Relaxed crystal structures

NbV3O8 (Cm), relaxed in r2SCAN+U:
{"group": "Cm", "cell": {"a": 12.191, "b": 3.794, "c": 6.59, "beta": 106.45}, "sites": [["Nb", "2a", 0, 0, 0], ["V", "2a", 0.0998, 0, 0.5808], ["V", "2a", 0.2956, 0, 0.9725], ["V", "2a", 0.3963, 0, 0.5445], ["O", "2a", 0.0635, 0, 0.2816], ["O", "2a", 0.1352, 0, 0.9068], ["O", "2a", 0.2497, 0, 0.6453], ["O", "2a", 0.3332, 0, 0.2889], ["O", "2a", 0.4617, 0, 0.9357], ["O", "2a", 0.5569, 0, 0.5713], ["O", "2a", 0.8342, 0, 0.9837], ["O", "2a", 0.9371, 0, 0.6283]]}

V3O5 (P2/c), relaxed in HSE06:
{"group": "P2/c", "cell": {"a": 9.843, "b": 5.07, "c": 6.942, "beta": 109.18}, "sites": [["V", "2a", 0, 0, 0], ["V", "2b", 0.5, 0.5, 0], ["V", "4g", 0.1289, 0.4971, 0.4084], ["V", "4g", 0.3662, 0.0019, 0.0918], ["O", "2e", 0, 0.1861, 0.25], ["O", "2f", 0.5, 0.2901, 0.25], ["O", "4g", 0.0777, 0.3425, 0.6359], ["O", "4g", 0.2018, 0.1458, 0.0365], ["O", "4g", 0.3148, 0.3404, 0.4797], ["O", "4g", 0.4182, 0.15, 0.8633]]}

NbV2O7 (Pa-3), relaxed in r2SCAN+U:
{"group": "Pa-3", "cell": {"a": 8.749}, "sites": [["Nb", "4a", 0, 0, 0], ["V", "8c", 0.384, 0.384, 0.384], ["O", "4b", 0.5, 0.5, 0.5], ["O", "24d", 0.063, 0.6968, 0.4079]]}
